Relaxed crystal structures

Nb5N2 (R-3m), relaxed in r2SCAN:
{"group": "R-3m", "cell": {"a": 3.074, "c": 37.033}, "sites": [["Nb", "3a", 0, 0, 0], ["Nb", "6c", 0, 0, 0.1328], ["Nb", "6c", 0, 0, 0.3986], ["N", "6c", 0, 0, 0.235]]}

Nb5N2 (C2221), relaxed in r2SCAN:
{"group": "C222_1", "cell": {"a": 14.91, "b": 5.428, "c": 4.952}, "sites": [["Nb", "4b", 0, 0.3496, 0.25], ["Nb", "8c", 0.1998, 0.3371, 0.2389], ["Nb", "8c", 0.4002, 0.3396, 0.2417], ["N", "4a", 0.1992, 0, 0], ["N", "4a", 0.398, 0, 0]]}

Nb5N2 (P-1), relaxed in r2SCAN:
{"group": "P-1", "cell": {"a": 37.468, "b": 5.354, "c": 4.951, "alpha": 90.01, "beta": 90.37, "gamma": 91.82}, "sites": [["Nb", "2i", 0.9918, 0.3593, 0.245], ["Nb", "2i", 0.0277, 0.9264, 0.2541], ["Nb", "2i", 0.0453, 0.207, 0.7461], ["Nb", "2i", 0.0678, 0.482, 0.2533], ["Nb", "2i", 0.0783, 0.7697, 0.7787], ["Nb", "2i", 0.1098, 1.0009, 0.247], ["Nb", "2i", 0.1169, 0.3183, 0.7135], ["Nb", "2i", 0.152, 0.5132, 0.2193], ["Nb", "2i", 0.1544, 0.8378, 0.7407], ["Nb", "2i", 0.1934, 0.0195, 0.2394], ["Nb", "2i", 0.1943, 0.3481, 0.7295], ["Nb", "2i", 0.2343, 0.5258, 0.237], ["Nb", "2i", 0.2346, 0.8583, 0.7364], ["Nb", "2i", 0.2755, 0.0346, 0.2402], ["Nb", "2i", 0.2755, 0.3667, 0.7376], ["Nb", "2i", 0.3163, 0.5433, 0.2435], ["Nb", "2i", 0.3163, 0.8755, 0.7388], ["Nb", "2i", 0.3572, 0.0521, 0.2443], ["Nb", "2i", 0.3571, 0.3849, 0.7416], ["Nb", "2i", 0.3979, 0.561, 0.2462], ["Nb", "2i", 0.3979, 0.8939, 0.7435], ["Nb", "2i", 0.4388, 0.0701, 0.2494], ["Nb", "2i", 0.4388, 0.4029, 0.7446], ["Nb", "2i", 0.4796, 0.579, 0.2502], ["Nb", "2i", 0.4796, 0.9119, 0.7477], ["N", "2i", 0.1136, 0.6568, 0.4735], ["N", "2i", 0.1532, 0.1673, 0.9932], ["N", "2i", 0.1938, 0.681, 0.4785], ["N", "2i", 0.2347, 0.1914, 0.9882], ["N", "2i", 0.2755, 0.7003, 0.9893], ["N", "2i", 0.3164, 0.2094, 0.4909], ["N", "2i", 0.3571, 0.7184, 0.993], ["N", "2i", 0.3981, 0.2274, 0.9949], ["N", "2i", 0.4388, 0.7365, 0.4969], ["N", "2i", 0.4795, 0.2454, 0.999]]}

Nb5N2 (P21), relaxed in r2SCAN:
{"group": "P2_1", "cell": {"a": 67.108, "b": 4.898, "c": 3.02, "beta": 88.74}, "sites": [["Nb", "2a", 0.0098, 0.7653, 0.6645], ["Nb", "2a", 0.028, 0.2664, 1.0117], ["Nb", "2a", 0.047, 0.7687, 0.3562], ["Nb", "2a", 0.0651, 0.269, 0.6912], ["Nb", "2a", 0.0862, 0.7696, 0.9768], ["Nb", "2a", 0.1035, 0.2696, 0.4266], ["Nb", "2a", 0.1278, 0.7448, 0.4327], ["Nb", "2a", 0.1429, 0.2406, 0.9226], ["Nb", "2a", 0.1688, 0.7597, 0.9138], ["Nb", "2a", 0.1831, 0.2609, 0.4048], ["Nb", "2a", 0.2093, 0.7425, 0.3931], ["Nb", "2a", 0.2235, 0.2423, 0.8861], ["Nb", "2a", 0.2498, 0.7598, 0.8731], ["Nb", "2a", 0.2641, 0.26, 0.3661], ["Nb", "2a", 0.2903, 0.7417, 0.3529], ["Nb", "2a", 0.3046, 0.2418, 0.846], ["Nb", "2a", 0.3308, 0.7602, 0.8332], ["Nb", "2a", 0.3451, 0.2601, 0.3261], ["Nb", "2a", 0.3713, 0.7414, 0.3132], ["Nb", "2a", 0.3856, 0.2414, 0.8061], ["Nb", "2a", 0.4118, 0.7602, 0.7934], ["Nb", "2a", 0.4261, 0.2601, 0.2862], ["Nb", "2a", 0.4523, 0.7417, 0.2734], ["Nb", "2a", 0.4666, 0.2417, 0.7663], ["Nb", "2a", 0.4928, 0.76, 0.7535], ["N", "2a", 0.1146, -0.0022, 0.9295], ["N", "2a", 0.1554, 0.5048, 0.4188], ["N", "2a", 0.1961, 0.0007, 0.8996], ["N", "2a", 0.2367, 0.5009, 0.3795], ["N", "2a", 0.2772, 0.0009, 0.8594], ["N", "2a", 0.3177, 0.5009, 0.3395], ["N", "2a", 0.3582, 0.0008, 0.8196], ["N", "2a", 0.3987, 0.5007, 0.2997], ["N", "2a", 0.4392, 0.0008, 0.7798], ["N", "2a", 0.4797, 0.5009, 0.26]]}

Nb5N2 (P-1), relaxed in r2SCAN:
{"group": "P-1", "cell": {"a": 20.096, "b": 9.133, "c": 4.939, "alpha": 90.41, "beta": 82.51, "gamma": 89.56}, "sites": [["Nb", "1a", 0, 0, 0], ["Nb", "2i", 0, 0.3327, -0.0082], ["Nb", "2i", 0.0696, 0.0975, 0.4641], ["Nb", "2i", 0.0696, 0.4308, 0.4523], ["Nb", "2i", 0.0694, 0.7646, 0.4678], ["Nb", "2i", 0.1258, 0.2419, 0.9228], ["Nb", "2i", 0.1246, 0.5733, 0.9172], ["Nb", "2i", 0.1249, 0.9072, 0.9615], ["Nb", "2i", 0.2089, 0.2563, 0.3994], ["Nb", "2i", 0.207, 0.5896, 0.3881], ["Nb", "2i", 0.2084, 0.9244, 0.4099], ["Nb", "2i", 0.256, 0.0856, 0.8764], ["Nb", "2i", 0.2558, 0.4185, 0.8756], ["Nb", "2i", 0.2556, 0.7522, 0.8694], ["Nb", "2i", 0.3436, 0.0859, 0.3318], ["Nb", "2i", 0.3433, 0.4206, 0.3335], ["Nb", "2i", 0.3431, 0.7527, 0.334], ["Nb", "2i", 0.3887, 0.251, 0.8048], ["Nb", "2i", 0.3888, 0.5844, 0.8055], ["Nb", "2i", 0.3886, 0.9177, 0.8082], ["Nb", "2i", 0.4773, 0.251, 0.2653], ["Nb", "2i", 0.4775, 0.5842, 0.2619], ["Nb", "2i", 0.4775, 0.9174, 0.2636], ["N", "2i", 0.1643, 0.0852, 0.1816], ["N", "2i", 0.1628, 0.4145, 0.171], ["N", "2i", 0.1635, 0.7512, 0.6621], ["N", "2i", 0.2993, 0.2523, 0.6009], ["N", "2i", 0.2994, 0.5868, 0.1035], ["N", "2i", 0.2981, 0.9172, 0.1084], ["N", "2i", 0.4334, 0.085, 0.035], ["N", "2i", 0.4329, 0.417, 0.035], ["N", "2i", 0.433, 0.7511, 0.5344]]}

Nb5N2 (P312), relaxed in r2SCAN:
{"group": "P312", "cell": {"a": 5.296, "c": 24.799}, "sites": [["Nb", "6l", 0.3269, -0.0059, 0.0499], ["Nb", "6l", 0.666, -0.0011, 0.1497], ["Nb", "6l", 0.3332, -0.001, 0.2504], ["Nb", "6l", 0.6672, -0.0057, 0.3502], ["Nb", "6l", 0.3252, -0.0077, 0.45], ["N", "2g", 0, 0, 0.1005], ["N", "2g", 0, 0, 0.2997], ["N", "1b", 0, 0, 0.5], ["N", "1c", "1/3", "2/3", 0], ["N", "2h", "1/3", "2/3", 0.2001], ["N", "2h", "1/3", "2/3", 0.4001], ["N", "2i", "2/3", "1/3", 0.2001]]}

Nb5N2 (P-1), relaxed in r2SCAN:
{"group": "P-1", "cell": {"a": 41.44, "b": 5.326, "c": 4.959, "alpha": 89.98, "beta": 86.33, "gamma": 89.38}, "sites": [["Nb", "1a", 0, 0, 0], ["Nb", "2i", 0.0156, 0.2783, 0.4839], ["Nb", "2i", 0.0338, 0.5606, 0.9811], ["Nb", "2i", 0.0496, 0.8361, 0.4769], ["Nb", "2i", 0.07, 0.1053, 0.9629], ["Nb", "2i", 0.0797, 0.3905, 0.4388], ["Nb", "2i", 0.1084, 0.6129, 0.9635], ["Nb", "2i", 0.115, 0.928, 0.4813], ["Nb", "2i", 0.1469, 0.1119, 0.9556], ["Nb", "2i", 0.1494, 0.4405, 0.4525], ["Nb", "2i", 0.1848, 0.6099, 0.9198], ["Nb", "2i", 0.186, 0.9411, 0.4199], ["Nb", "2i", 0.222, 0.1081, 0.8967], ["Nb", "2i", 0.2227, 0.4388, 0.4019], ["Nb", "2i", 0.2594, 0.6037, 0.8778], ["Nb", "2i", 0.2594, 0.9362, 0.3808], ["Nb", "2i", 0.2964, 0.1003, 0.8574], ["Nb", "2i", 0.2964, 0.4336, 0.3606], ["Nb", "2i", 0.3334, 0.5974, 0.837], ["Nb", "2i", 0.3334, 0.93, 0.3411], ["Nb", "2i", 0.3705, 0.0939, 0.8177], ["Nb", "2i", 0.3705, 0.427, 0.321], ["Nb", "2i", 0.4074, 0.5909, 0.798], ["Nb", "2i", 0.4074, 0.924, 0.3012], ["Nb", "2i", 0.4445, 0.088, 0.7778], ["Nb", "2i", 0.4445, 0.4207, 0.2819], ["Nb", "2i", 0.4815, 0.5847, 0.7583], ["Nb", "2i", 0.4815, 0.9182, 0.2616], ["N", "2i", 0.112, 0.2697, 0.7257], ["N", "2i", 0.1481, 0.7655, 0.1867], ["N", "2i", 0.1856, 0.2764, 0.1696], ["N", "2i", 0.2225, 0.7719, 0.6523], ["N", "2i", 0.2594, 0.2695, 0.128], ["N", "2i", 0.2965, 0.7669, 0.1092], ["N", "2i", 0.3335, 0.2635, 0.5891], ["N", "2i", 0.3704, 0.7605, 0.0694], ["N", "2i", 0.4075, 0.2575, 0.0496], ["N", "2i", 0.4445, 0.7545, 0.5297], ["N", "2i", 0.4815, 0.2514, 0.01]]}

Nb5N2 (P-1), relaxed in r2SCAN:
{"group": "P-1", "cell": {"a": 5.329, "b": 5.316, "c": 37.003, "alpha": 88.14, "beta": 88.78, "gamma": 121.08}, "sites": [["Nb", "1b", 0, 0, 0.5], ["Nb", "2i", 0.3351, 0.6665, 0.499], ["Nb", "2i", 0.3213, 0.9858, 0.0342], ["Nb", "2i", 0.9874, 0.3197, 0.0341], ["Nb", "2i", 0.6531, 0.6514, 0.0337], ["Nb", "2i", 0.6253, 0.9548, 0.1008], ["Nb", "2i", 0.9586, 0.6209, 0.1009], ["Nb", "2i", 0.2931, 0.2894, 0.1012], ["Nb", "2i", 0.2678, 0.9266, 0.169], ["Nb", "2i", 0.9339, 0.2604, 0.1692], ["Nb", "2i", 0.5999, 0.5924, 0.1688], ["Nb", "2i", 0.5737, 0.8955, 0.2359], ["Nb", "2i", 0.9078, 0.5623, 0.2358], ["Nb", "2i", 0.2416, 0.2292, 0.2361], ["Nb", "2i", 0.2133, 0.8667, 0.3045], ["Nb", "2i", 0.8852, 0.2038, 0.3037], ["Nb", "2i", 0.5468, 0.5318, 0.3033], ["Nb", "2i", 0.5096, 0.833, 0.3684], ["Nb", "2i", 0.8391, 0.5002, 0.372], ["Nb", "2i", 0.1636, 0.1704, 0.3723], ["Nb", "2i", 0.2093, 0.869, 0.4363], ["Nb", "2i", 0.8509, 0.183, 0.4395], ["Nb", "2i", 0.5352, 0.5395, 0.4364], ["N", "2i", 0.3327, 0.6682, 0], ["N", "2i", 0.9733, 0.9703, 0.0675], ["N", "2i", 0.279, 0.6082, 0.135], ["N", "2i", 0.6142, 0.273, 0.135], ["N", "2i", 0.9206, 0.911, 0.2024], ["N", "2i", 0.2275, 0.5505, 0.2698], ["N", "2i", 0.5607, 0.2121, 0.2698], ["N", "2i", 0.865, 0.8502, 0.3368], ["N", "2i", 0.1824, 0.5165, 0.4037]]}

Nb5N2 (C2/c), relaxed in r2SCAN:
{"group": "C2/c", "cell": {"a": 13.74, "b": 5.447, "c": 5.664, "beta": 108.84}, "sites": [["Nb", "8f", 0.1043, -0.0962, 0.418], ["Nb", "8f", 0.1994, 0.5844, 0.152], ["Nb", "4e", 0, 0.3864, 0.25], ["N", "8f", 0.1512, 0.2499, 0.2861]]}
